Relaxed structures from a DFT study of N on O's site in amorphous InGaZnO4 (cooled at 270 K/ps)

They can include metastable forms and reference structures, such as a clean host or a free molecule. Learned potentials proposed many of the starting structures, and made any amorphous part.

A periodic cell (24 Ga, 24 In, 1 N, 95 O and 24 Zn atoms, charge +1), relaxed in r2SCAN:
168
Lattice="12.8965 0 0 0 12.8965 0 0 0 12.8965" pbc="T T T"
O 0.474 0.52 0.042
In 6.295 8.172 0.059
O 2.585 9.085 0.12
In 8.657 0.376 0.19
In 0.017 2.56 0.2
O 0.691 4.622 0.155
O 6.218 2.39 0.392
Zn 5.489 4.381 0.467
Ga 3.151 7.389 0.633
O 10.495 9.403 0.595
In 3.431 11.023 0.622
O 6.891 5.797 0.706
Zn 8.64 9.954 0.842
Ga 0.202 11.838 0.826
O 5.251 10.084 0.913
O 9.958 6.067 1.085
In 11.97 5.431 1.228
O 4.807 7.451 1.343
O 8.922 2.042 1.394
Zn 3.391 1.804 1.532
O 11.596 3.42 1.6
O 4.387 12.861 1.569
O 4.154 3.857 1.725
In 2.203 4.602 1.689
O 7.489 8.687 1.697
O 1.734 11.412 1.724
In 6.309 11.707 1.708
O 8.532 11.723 1.733
O 1.511 2.525 1.808
O 1.894 6.659 1.819
O 11.774 11.487 2.106
O 0.093 8.944 2.193
In 7.057 2.332 2.259
Ga 11.28 9.653 2.254
Ga 10.277 2.622 2.479
Zn 6.653 5.936 2.573
Zn 4.926 8.969 2.638
Zn 10.053 6.878 2.932
O 6.828 0.441 3.065
Zn 1.463 10.109 3.095
O 11.911 6.134 3.239
Zn 0.664 7.303 3.179
O 10.644 0.999 3.319
O 10.143 8.84 3.439
O 3.134 9.177 3.367
O 6.764 3.887 3.517
Zn 7.953 8.507 3.522
O 3.524 1.916 3.631
O 8.28 6.508 3.597
O 5.402 11.092 3.619
Ga 11.888 12.525 3.642
O 5.096 5.907 3.671
O 2.177 4.407 3.831
In 8.726 12.422 3.82
In 4.737 0.187 3.934
In 1.343 2.29 3.913
In 4.559 3.878 3.907
O 9.751 3.576 3.988
O 0.674 0.165 4.104
O 6.003 8.532 4.411
O 8.05 10.395 4.414
O 12.354 2.932 4.705
Zn 11.638 4.789 4.667
N 10.669 11.717 4.833
In 8.254 4.822 4.914
O 1.339 7.603 5.032
Ga 6.297 10.293 5.027
Ga 5.57 6.853 5.149
Ga 3.008 8.658 5.072
O 0.959 10.347 5.075
O 8.516 0.993 5.346
O 5.527 1.711 5.303
In 10.407 1.913 5.33
In 9.793 9.829 5.538
Ga 1.531 12.11 5.47
O 3.341 12.523 5.488
In 2.291 5.494 5.583
O 3.822 7.069 5.733
O 11.098 12.738 5.884
Zn 3.702 2.02 5.999
O 3.969 4.079 6
O 10.201 5.448 5.962
O 11.507 8.579 6.011
O 1.654 2.2 6.074
O 6.894 6.04 6.081
Ga 0.412 8.863 6.123
Ga 7.107 1.768 6.242
O 0.183 5.029 6.263
O 8.933 8.068 6.456
Ga 0.058 3.148 6.577
O 3.348 9.556 6.619
O 6.035 11.096 6.6
O 7.92 3.461 6.659
Ga 10.5 7.133 6.679
Zn 4.124 11.339 6.91
O 11.119 2.808 7.043
O 9.144 10.931 7.231
O 1.127 12.453 7.22
Zn 3.96 7.839 7.53
Zn 6.775 4.798 7.678
O 2.427 5.522 7.691
Ga 7.684 7.411 7.664
O 5.901 7.96 7.748
O 6.736 0.882 7.808
Zn 7.417 11.731 7.776
In 10.807 11.898 7.778
Zn 1.873 1.262 7.938
In 9.783 4.277 7.868
O 0.817 8.246 7.859
O 3.753 2.156 8.036
Ga 3.748 4.167 7.96
In 0.435 6.125 8.076
O 8.383 5.771 8.324
O 11.309 6.86 8.318
O 0.572 2.801 8.451
O 12.235 10.633 8.608
O 4.155 12.398 8.632
O 5.221 4.982 8.651
Ga 5.181 1.061 8.762
Ga 0.945 11.522 8.805
O 10.602 0.444 9.201
O 7.758 8.575 9.21
In 11.985 8.638 9.306
O 3.819 7.734 9.426
O 2.279 10.466 9.442
O 10.479 3.424 9.61
Zn 2.137 8.546 9.63
Ga 5.819 8.511 9.564
O 7.837 11.893 9.643
O 0.897 0.251 9.704
In 12.042 1.846 9.844
Ga 1.318 3.807 9.89
O 3.097 4.102 9.867
O 0.379 5.339 9.991
Ga 3.866 11.204 10.009
Ga 9.124 0.085 10.248
O 5.366 10.202 10.211
O 5.476 1.629 10.487
In 4.431 5.935 10.51
O 0.61 8.172 10.694
Ga 8.704 8.561 10.711
O 10.489 9.123 10.667
Zn 4.091 2.957 11.045
O 0.906 2.51 11.102
O 5.885 7.408 11.078
Zn 6.862 11.133 11.12
O 8.496 1.588 11.172
Ga 9.757 3.03 11.246
Zn 6.886 2.896 11.422
In 1.945 0.624 11.477
O 5.407 4.327 11.472
O 3.438 12.001 11.63
Zn 0.958 6.151 11.652
O 8.995 7.042 11.689
O 11.223 2.14 11.841
O 9.786 12.147 11.792
O 8.482 4.109 11.898
Zn 10.892 10.639 11.859
O 2.914 6.28 12.05
O 7.76 9.591 11.97
O 12.768 10.719 12.303
O 3.414 1.781 12.42
Zn 5.179 0.796 12.451
Zn 10.569 7.644 12.585
O 6.71 12.457 12.599
Ga 8.526 5.666 12.807
O 12.379 7.064 12.826
In 0.567 8.847 12.778

A periodic cell (24 Ga, 24 In, 1 N, 95 O and 24 Zn atoms, charge +1), relaxed in HSE06:
168
Lattice="12.8965 0 0 0 12.8965 0 0 0 12.8965" pbc="T T T"
O 0.474 0.523 0.051
In 6.285 8.188 0.058
O 2.571 9.085 0.133
In 8.641 0.364 0.202
In 0.014 2.558 0.195
O 0.684 4.612 0.172
O 6.216 2.408 0.403
Zn 5.479 4.391 0.469
Ga 3.14 7.382 0.613
O 10.482 9.402 0.607
In 3.431 11.023 0.616
O 6.904 5.777 0.71
Ga 0.212 11.84 0.84
Zn 8.625 9.945 0.871
O 5.245 10.1 0.933
O 9.964 6.069 1.068
In 11.958 5.419 1.213
O 4.798 7.458 1.307
O 8.914 2.014 1.411
Zn 3.378 1.806 1.534
O 11.568 3.412 1.564
O 4.381 12.87 1.574
O 4.128 3.865 1.72
In 2.182 4.592 1.708
O 7.473 8.662 1.701
O 1.748 11.412 1.721
In 6.287 11.729 1.721
O 8.505 11.722 1.749
O 1.497 2.525 1.829
O 1.907 6.641 1.811
O 11.793 11.48 2.125
O 0.096 8.94 2.191
In 7.056 2.333 2.26
Ga 11.291 9.65 2.252
Ga 10.275 2.614 2.477
Zn 6.687 5.936 2.574
Zn 4.924 8.946 2.631
Zn 10.063 6.878 2.923
O 6.828 0.455 3.063
Zn 1.479 10.095 3.082
O 11.916 6.114 3.216
Zn 0.668 7.291 3.162
O 10.655 1.002 3.324
O 10.146 8.841 3.43
O 3.146 9.172 3.378
O 6.749 3.875 3.516
Zn 7.958 8.504 3.526
O 5.107 5.92 3.644
O 8.3 6.498 3.602
O 5.42 11.124 3.637
O 3.535 1.932 3.651
Ga 11.883 12.522 3.654
O 2.18 4.413 3.843
In 8.715 12.418 3.827
In 4.74 0.2 3.95
In 1.347 2.286 3.927
In 4.543 3.91 3.885
O 9.742 3.566 3.983
O 0.665 0.163 4.126
O 6.008 8.536 4.409
O 8.06 10.394 4.425
O 12.361 2.936 4.699
Zn 11.638 4.792 4.672
N 10.654 11.734 4.847
In 8.249 4.813 4.909
O 1.344 7.595 5.023
Ga 6.303 10.294 5.025
Ga 5.569 6.85 5.13
Ga 3.004 8.649 5.074
O 0.971 10.331 5.077
O 8.52 0.995 5.337
O 5.535 1.669 5.33
In 10.406 1.909 5.317
In 9.8 9.838 5.542
Ga 1.537 12.094 5.47
O 3.339 12.505 5.475
In 2.295 5.488 5.593
O 3.828 7.063 5.732
O 11.061 12.725 5.888
Zn 3.717 2.051 5.99
O 3.986 4.09 5.988
O 10.196 5.452 5.964
O 6.886 6.025 6.048
O 11.502 8.574 5.992
O 1.652 2.223 6.077
Ga 0.405 8.847 6.109
Ga 7.116 1.756 6.251
O 0.175 5.035 6.27
O 8.942 8.08 6.472
Ga 0.047 3.158 6.573
O 3.371 9.556 6.605
O 6.053 11.07 6.61
O 7.918 3.461 6.656
Ga 10.499 7.134 6.681
Zn 4.144 11.348 6.902
O 11.105 2.817 7.013
O 9.168 10.923 7.242
O 1.135 12.449 7.216
Zn 4.002 7.874 7.518
Zn 6.76 4.838 7.658
O 2.402 5.478 7.682
Ga 7.715 7.438 7.699
O 6.748 0.884 7.822
In 9.751 4.253 7.843
O 5.93 7.942 7.778
O 0.817 8.237 7.842
Zn 7.431 11.718 7.789
In 10.811 11.9 7.788
Zn 1.866 1.268 7.92
O 3.759 2.155 8.027
Ga 3.745 4.16 7.963
In 0.43 6.129 8.074
O 8.388 5.777 8.302
O 11.323 6.897 8.313
O 0.548 2.79 8.449
O 12.241 10.639 8.602
O 4.178 12.395 8.641
O 5.213 4.971 8.657
Ga 5.188 1.065 8.763
Ga 0.95 11.528 8.801
O 10.616 0.427 9.218
O 7.764 8.583 9.24
In 11.988 8.653 9.305
O 3.82 7.729 9.412
O 2.285 10.471 9.426
O 10.447 3.401 9.574
Ga 5.821 8.511 9.583
Zn 2.139 8.552 9.613
O 0.907 0.25 9.707
O 7.858 11.892 9.658
In 12.037 1.849 9.84
Ga 1.312 3.796 9.876
O 3.086 4.089 9.859
O 0.383 5.334 9.976
Ga 3.864 11.208 10.012
O 5.36 10.201 10.223
Ga 9.137 0.086 10.268
O 5.478 1.641 10.485
In 4.426 5.939 10.501
O 0.605 8.191 10.681
Ga 8.717 8.575 10.731
O 10.495 9.136 10.666
Zn 4.087 2.961 11.046
O 0.904 2.507 11.098
O 5.869 7.414 11.091
Zn 6.865 11.135 11.124
O 8.502 1.583 11.187
Ga 9.751 3.027 11.223
Zn 6.882 2.913 11.427
In 1.933 0.622 11.482
O 5.386 4.341 11.475
Zn 0.948 6.137 11.647
O 3.402 11.985 11.631
O 9.005 7.046 11.687
O 11.236 2.172 11.812
O 9.789 12.159 11.818
O 8.491 4.115 11.88
Zn 10.886 10.64 11.878
O 2.901 6.301 12.017
O 7.757 9.591 11.985
O 12.759 10.714 12.333
O 3.405 1.77 12.412
Zn 5.184 0.818 12.46
Zn 10.575 7.644 12.597
O 6.704 12.461 12.613
Ga 8.526 5.669 12.792
O 12.391 7.064 12.826
In 0.569 8.847 12.757

A periodic cell (24 Ga, 24 In, 96 O and 24 Zn atoms), relaxed in r2SCAN:
168
Lattice="12.8965 0 0 0 12.8965 0 0 0 12.8965" pbc="T T T"
O 0.565 0.574 0.042
O 12.319 7.108 0.043
In 8.668 0.396 0.116
In 6.28 8.187 0.054
In 0.462 8.91 0.073
O 2.519 9.101 0.102
In 0.021 2.575 0.197
O 0.649 4.655 0.153
O 6.234 2.414 0.355
Zn 5.476 4.39 0.434
Ga 3.109 7.421 0.627
In 3.426 11.025 0.582
O 6.875 5.806 0.685
O 10.522 9.539 0.763
Zn 8.631 9.969 0.83
O 5.243 10.101 0.879
Ga 0.249 11.936 0.898
O 9.924 6.004 1.123
In 11.937 5.394 1.262
O 4.769 7.485 1.337
O 8.941 2.024 1.381
O 4.413 0.012 1.527
Zn 3.391 1.852 1.502
O 11.596 3.361 1.644
O 4.133 3.908 1.693
In 2.181 4.663 1.69
O 7.466 8.705 1.673
O 1.803 11.431 1.733
In 6.306 11.731 1.658
O 8.508 11.753 1.666
O 1.524 2.583 1.801
O 1.841 6.723 1.834
In 7.067 2.337 2.222
O 11.896 11.708 2.175
O 12.863 9.073 2.361
Ga 10.28 2.546 2.527
Zn 6.624 5.907 2.555
Zn 4.89 9.007 2.631
Ga 11.15 9.94 2.557
O 6.836 0.453 3.042
Zn 10.036 6.804 2.976
Zn 1.429 10.198 3.144
Zn 0.587 7.386 3.201
O 11.917 6.109 3.256
O 10.534 0.912 3.412
O 3.103 9.217 3.379
O 6.734 3.879 3.488
Zn 7.946 8.475 3.485
O 10.013 8.677 3.453
O 3.542 1.943 3.603
O 8.225 6.447 3.588
O 5.375 11.097 3.568
O 5.085 5.926 3.679
In 8.751 12.408 3.736
O 2.205 4.435 3.828
In 4.749 0.209 3.886
In 1.35 2.291 3.9
In 4.537 3.899 3.884
Ga 11.871 12.545 3.949
O 9.726 3.525 4.015
O 0.778 0.161 4.056
O 10.611 11.132 4.123
O 6.016 8.544 4.399
O 8.01 10.458 4.378
O 12.373 2.961 4.692
Zn 11.648 4.8 4.702
In 8.237 4.801 4.913
Ga 6.276 10.322 4.989
O 1.325 7.651 5.059
Ga 2.997 8.68 5.078
O 0.933 10.423 5.132
Ga 5.573 6.871 5.154
O 5.554 1.698 5.283
O 8.566 0.862 5.404
In 10.415 1.912 5.402
In 9.72 9.779 5.486
Ga 1.581 12.181 5.484
O 3.404 12.567 5.479
In 2.299 5.525 5.579
O 11.605 0.184 5.839
O 3.828 7.104 5.75
O 10.193 5.505 5.944
Zn 3.734 2.018 5.986
O 3.982 4.088 5.993
O 11.497 8.626 5.998
O 1.681 2.223 6.066
O 6.889 6.055 6.105
Ga 7.138 1.73 6.205
Ga 0.401 8.924 6.159
O 0.201 5.057 6.267
O 8.92 8.086 6.519
Ga 0.078 3.164 6.565
O 7.917 3.439 6.619
O 3.369 9.598 6.611
O 6.077 11.098 6.587
Ga 10.514 7.179 6.678
Zn 4.165 11.373 6.901
O 11.128 2.943 7.04
O 9.298 11.118 7.039
O 1.312 12.451 7.269
In 11.026 12.062 7.506
Zn 3.938 7.908 7.558
Zn 6.774 4.743 7.66
O 2.436 5.541 7.684
Ga 7.662 7.376 7.683
Zn 7.528 11.774 7.679
O 6.77 0.886 7.794
O 5.891 7.966 7.788
Zn 1.907 1.302 7.94
Ga 3.756 4.185 7.941
In 9.838 4.362 7.897
O 0.803 8.286 7.885
O 3.788 2.168 8.026
In 0.45 6.177 8.071
O 11.306 6.897 8.324
O 0.594 2.818 8.443
O 8.355 5.738 8.351
O 12.274 10.676 8.511
O 5.231 4.987 8.642
O 4.2 12.403 8.632
Ga 5.216 1.069 8.742
Ga 0.986 11.521 8.824
O 10.662 0.448 9.099
O 7.789 8.528 9.244
In 11.997 8.706 9.327
O 3.786 7.749 9.451
O 2.302 10.464 9.507
O 10.531 3.461 9.623
Ga 5.855 8.517 9.589
O 7.906 11.867 9.568
O 0.898 0.257 9.718
In 12.063 1.842 9.838
O 3.095 4.121 9.846
Ga 1.309 3.851 9.886
Zn 2.152 8.561 9.861
O 0.393 5.396 9.989
Ga 3.904 11.218 10.007
Ga 9.204 0.062 10.159
O 5.394 10.206 10.221
O 5.503 1.654 10.461
In 4.404 5.948 10.501
Ga 8.764 8.592 10.734
O 10.512 9.212 10.688
O 0.555 8.215 10.793
Zn 4.11 2.976 11
O 8.529 1.581 11.088
O 0.907 2.546 11.09
O 5.867 7.406 11.089
Zn 6.916 11.162 11.063
Ga 9.774 3.027 11.227
Zn 6.901 2.904 11.382
O 5.413 4.35 11.441
In 1.978 0.658 11.453
O 3.497 12.05 11.617
Zn 0.882 6.236 11.677
O 9.816 12.168 11.741
O 11.229 2.126 11.842
O 9.03 7.115 11.791
O 8.491 4.117 11.862
Zn 10.935 10.679 11.949
O 7.767 9.618 11.956
O 2.875 6.298 12.053
Zn 5.176 0.805 12.429
O 3.434 1.827 12.391
O 12.806 10.789 12.37
O 6.718 12.479 12.541
Ga 8.518 5.665 12.795
Zn 10.495 7.735 12.867

A periodic cell (24 Ga, 24 In, 1 N, 95 O and 24 Zn atoms, net moment 1 μB), relaxed in r2SCAN:
168
Lattice="12.8965 0 0 0 12.8965 0 0 0 12.8965" pbc="T T T"
In 6.297 8.143 0.05
In 0.47 8.869 0.022
In 8.689 0.344 0.125
O 0.551 0.526 0.102
O 0.658 4.627 0.145
In 0.009 2.547 0.21
O 6.222 2.38 0.371
Zn 5.497 4.366 0.444
Ga 3.129 7.384 0.53
O 10.538 9.447 0.621
In 3.437 11.004 0.551
O 6.877 5.809 0.699
Zn 8.659 9.931 0.802
O 5.231 10.059 0.874
Ga 0.175 11.87 0.903
O 9.924 6.038 1.102
In 11.934 5.395 1.246
O 4.75 7.46 1.302
O 8.957 1.973 1.391
Zn 3.376 1.844 1.494
O 4.396 12.858 1.521
O 11.565 3.385 1.6
O 1.753 11.288 1.646
O 4.137 3.898 1.69
In 2.186 4.643 1.678
O 1.865 6.719 1.746
O 7.472 8.7 1.663
In 6.323 11.672 1.667
O 8.532 11.7 1.665
O 1.499 2.573 1.8
In 7.088 2.299 2.227
O 0.046 8.978 2.236
O 11.85 11.56 2.246
Ga 11.233 9.777 2.354
Ga 10.287 2.563 2.529
Zn 6.646 5.88 2.583
Zn 4.87 8.957 2.621
Zn 10.043 6.855 2.947
O 6.848 0.405 3.032
Zn 1.413 10.172 3.15
O 11.925 6.128 3.233
Zn 0.653 7.325 3.164
O 10.619 0.985 3.422
O 6.76 3.886 3.438
O 10.082 8.773 3.384
O 3.082 9.183 3.357
Zn 7.924 8.5 3.488
O 3.509 1.919 3.558
O 8.247 6.502 3.598
O 5.352 11.073 3.558
O 5.096 5.892 3.707
In 4.724 0.184 3.841
O 2.193 4.435 3.808
In 8.764 12.4 3.755
In 1.338 2.296 3.901
In 4.569 3.851 3.881
O 9.727 3.561 3.996
Ga 11.88 12.601 4.02
O 0.784 0.144 4.051
O 5.929 8.521 4.389
O 7.963 10.357 4.38
N 10.553 11.357 4.471
O 12.375 2.981 4.703
Zn 11.666 4.817 4.693
In 8.261 4.831 4.931
O 1.318 7.64 5.013
Ga 6.229 10.288 4.988
Ga 3 8.66 5.066
O 0.919 10.411 5.092
O 5.513 1.714 5.191
Ga 5.546 6.858 5.185
O 8.545 0.908 5.374
In 10.366 1.996 5.444
Ga 1.586 12.156 5.484
O 3.402 12.558 5.458
In 2.326 5.494 5.574
In 9.665 9.807 5.567
O 3.801 7.096 5.771
O 10.199 5.535 5.876
O 11.643 0.35 5.964
Zn 3.714 1.972 5.974
O 3.972 4.052 5.979
O 11.46 8.62 5.973
Ga 7.087 1.747 6.141
O 1.672 2.185 6.062
O 6.898 6.092 6.127
Ga 0.364 8.899 6.084
O 0.259 5.042 6.269
O 7.805 3.437 6.507
O 8.907 8.091 6.536
Ga 0.072 3.148 6.57
Ga 10.505 7.182 6.627
O 3.319 9.593 6.601
O 6.048 11.082 6.58
Zn 4.142 11.358 6.894
O 11.115 3.082 7.062
O 9.257 11.135 7.153
O 1.367 12.377 7.284
In 11.014 12.079 7.514
Zn 3.835 7.925 7.61
O 6.719 0.884 7.727
Zn 6.839 4.679 7.665
O 2.508 5.555 7.692
Ga 7.609 7.355 7.653
Zn 7.476 11.803 7.682
O 5.824 7.942 7.781
O 0.708 8.257 7.799
Zn 1.899 1.256 7.936
Ga 3.785 4.148 7.93
O 3.785 2.138 8.007
In 10.113 4.638 8.084
In 0.526 6.168 8.06
O 8.378 5.737 8.339
O 11.28 6.71 8.267
O 0.596 2.76 8.444
O 12.261 10.68 8.534
O 5.275 4.924 8.636
O 4.196 12.384 8.622
Ga 5.211 1.054 8.738
Ga 1.005 11.46 8.848
O 10.63 0.456 9.116
O 7.743 8.524 9.205
In 12.068 8.673 9.283
O 3.798 7.759 9.514
Ga 5.814 8.492 9.585
O 2.309 10.414 9.587
O 7.805 11.922 9.582
O 0.899 0.209 9.735
O 10.619 3.495 9.732
O 3.106 4.07 9.832
In 12.062 1.8 9.865
Ga 1.319 3.796 9.875
O 0.396 5.342 9.954
Ga 3.912 11.22 10.003
Ga 9.163 0.052 10.149
O 5.373 10.175 10.261
Zn 2.386 8.621 10.442
O 5.498 1.616 10.464
In 4.451 5.898 10.459
O 10.52 9.104 10.609
Ga 8.74 8.529 10.676
O 0.566 8.173 10.782
Zn 4.115 2.942 11.012
O 8.53 1.563 11.112
O 0.893 2.511 11.102
O 5.895 7.366 11.085
Zn 6.913 11.122 11.081
Ga 9.794 2.988 11.285
Zn 6.908 2.858 11.4
O 5.427 4.311 11.448
In 1.953 0.622 11.484
Zn 0.869 6.163 11.648
O 3.517 12.059 11.617
O 9.022 7.022 11.69
O 9.78 12.1 11.705
Zn 10.921 10.62 11.821
O 11.219 2.022 11.885
O 8.501 4.068 11.921
O 7.791 9.565 11.931
O 2.878 6.275 11.962
O 12.767 10.753 12.347
Zn 5.17 0.767 12.441
O 3.417 1.804 12.401
O 6.722 12.443 12.564
Zn 10.524 7.656 12.687
O 2.567 9.045 12.688
Ga 8.515 5.645 12.799
O 12.333 7.053 12.883

A periodic cell (24 Ga, 24 In, 1 N, 95 O and 24 Zn atoms, net moment 1 μB), relaxed in HSE06:
168
Lattice="12.8965 0 0 0 12.8965 0 0 0 12.8965" pbc="T T T"
In 6.29 8.152 0.049
In 0.47 8.866 0.003
In 8.672 0.334 0.137
O 0.544 0.526 0.11
In 0.007 2.544 0.212
O 0.653 4.615 0.163
O 6.221 2.396 0.378
Zn 5.49 4.374 0.445
Ga 3.119 7.378 0.514
O 10.524 9.441 0.62
In 3.437 11.003 0.551
O 6.889 5.793 0.701
Zn 8.644 9.922 0.819
O 5.225 10.075 0.895
Ga 0.181 11.869 0.92
O 9.93 6.037 1.089
In 11.924 5.382 1.234
O 4.741 7.469 1.271
O 8.95 1.95 1.403
Zn 3.368 1.847 1.5
O 4.394 12.87 1.531
O 11.544 3.378 1.578
O 1.768 11.302 1.648
O 4.114 3.906 1.684
In 2.168 4.631 1.696
O 1.881 6.697 1.74
O 7.464 8.67 1.661
In 6.302 11.694 1.677
O 8.503 11.695 1.675
O 1.488 2.57 1.821
In 7.088 2.301 2.226
O 0.057 8.97 2.216
Ga 11.247 9.764 2.339
O 11.867 11.543 2.268
Ga 10.284 2.555 2.529
Zn 6.678 5.871 2.587
Zn 4.868 8.938 2.617
Zn 10.053 6.852 2.945
O 6.852 0.42 3.028
Zn 0.658 7.313 3.146
Zn 1.423 10.16 3.137
O 11.933 6.11 3.211
O 10.623 0.985 3.425
O 6.74 3.873 3.433
O 10.093 8.773 3.37
O 3.091 9.18 3.367
Zn 7.935 8.5 3.487
O 3.52 1.937 3.578
O 8.263 6.489 3.607
O 5.37 11.102 3.572
O 5.111 5.902 3.695
O 2.201 4.441 3.819
In 8.752 12.402 3.755
In 4.723 0.192 3.854
In 1.343 2.291 3.916
In 4.553 3.881 3.86
O 9.713 3.544 3.995
Ga 11.873 12.605 4.037
O 0.773 0.149 4.08
O 5.929 8.527 4.387
O 7.972 10.349 4.389
N 10.531 11.37 4.472
O 12.383 2.982 4.699
Zn 11.671 4.82 4.699
In 8.263 4.826 4.937
O 1.316 7.639 5.006
Ga 6.238 10.29 4.985
Ga 2.993 8.652 5.069
O 0.92 10.399 5.09
O 5.517 1.661 5.217
Ga 5.546 6.861 5.175
O 8.55 0.909 5.37
In 10.365 1.994 5.439
O 3.395 12.536 5.445
Ga 1.589 12.138 5.487
In 2.334 5.483 5.584
In 9.667 9.821 5.58
O 3.801 7.09 5.769
O 10.195 5.549 5.858
O 11.619 0.35 5.977
Zn 3.727 2 5.965
O 3.991 4.061 5.969
O 11.45 8.623 5.968
Ga 7.091 1.735 6.147
O 1.673 2.211 6.066
O 6.9 6.106 6.117
Ga 0.352 8.888 6.069
O 0.26 5.047 6.268
O 7.775 3.439 6.486
O 8.913 8.107 6.547
Ga 0.064 3.157 6.566
Ga 10.498 7.185 6.622
O 3.327 9.593 6.59
O 6.062 11.063 6.584
Zn 4.16 11.365 6.886
O 11.101 3.112 7.033
O 9.278 11.139 7.161
O 1.367 12.379 7.282
In 11.016 12.089 7.533
Zn 3.87 7.957 7.601
O 6.73 0.886 7.741
Zn 6.831 4.697 7.65
O 2.485 5.517 7.684
Ga 7.619 7.363 7.656
Zn 7.487 11.796 7.695
O 5.841 7.948 7.797
O 0.679 8.243 7.786
Zn 1.894 1.264 7.92
Ga 3.785 4.143 7.932
O 3.792 2.139 8.001
In 10.122 4.65 8.085
In 0.521 6.165 8.054
O 8.388 5.736 8.314
O 11.279 6.7 8.253
O 0.575 2.752 8.444
O 12.27 10.691 8.535
O 5.268 4.923 8.638
O 4.215 12.381 8.631
Ga 5.215 1.057 8.739
Ga 1.013 11.47 8.848
O 10.647 0.45 9.141
O 7.747 8.508 9.222
In 12.071 8.688 9.276
O 3.801 7.751 9.504
Ga 5.823 8.493 9.597
O 2.314 10.418 9.577
O 7.831 11.918 9.598
O 0.915 0.21 9.742
O 10.605 3.485 9.711
O 3.099 4.059 9.826
In 12.064 1.806 9.873
Ga 1.317 3.787 9.865
O 0.402 5.335 9.939
Ga 3.91 11.222 10.008
Ga 9.177 0.054 10.172
O 5.37 10.175 10.264
Zn 2.382 8.615 10.423
O 5.499 1.627 10.462
In 4.449 5.903 10.45
O 10.522 9.116 10.589
Ga 8.75 8.531 10.683
O 0.557 8.187 10.77
Zn 4.112 2.946 11.015
O 8.537 1.56 11.127
O 0.894 2.51 11.102
O 5.88 7.373 11.095
Zn 6.916 11.12 11.084
Ga 9.792 2.986 11.27
Zn 6.906 2.871 11.405
In 1.942 0.619 11.496
O 5.409 4.325 11.45
Zn 0.862 6.152 11.641
O 3.488 12.044 11.622
O 9.035 7.021 11.685
O 9.786 12.113 11.732
Zn 10.914 10.616 11.829
O 11.232 2.05 11.868
O 8.511 4.074 11.907
O 2.866 6.299 11.929
O 7.791 9.558 11.935
Zn 5.174 0.786 12.448
O 3.409 1.793 12.396
O 12.755 10.748 12.377
O 6.716 12.446 12.575
Zn 10.53 7.646 12.698
O 2.554 9.046 12.703
Ga 8.516 5.647 12.788
O 12.345 7.048 12.881
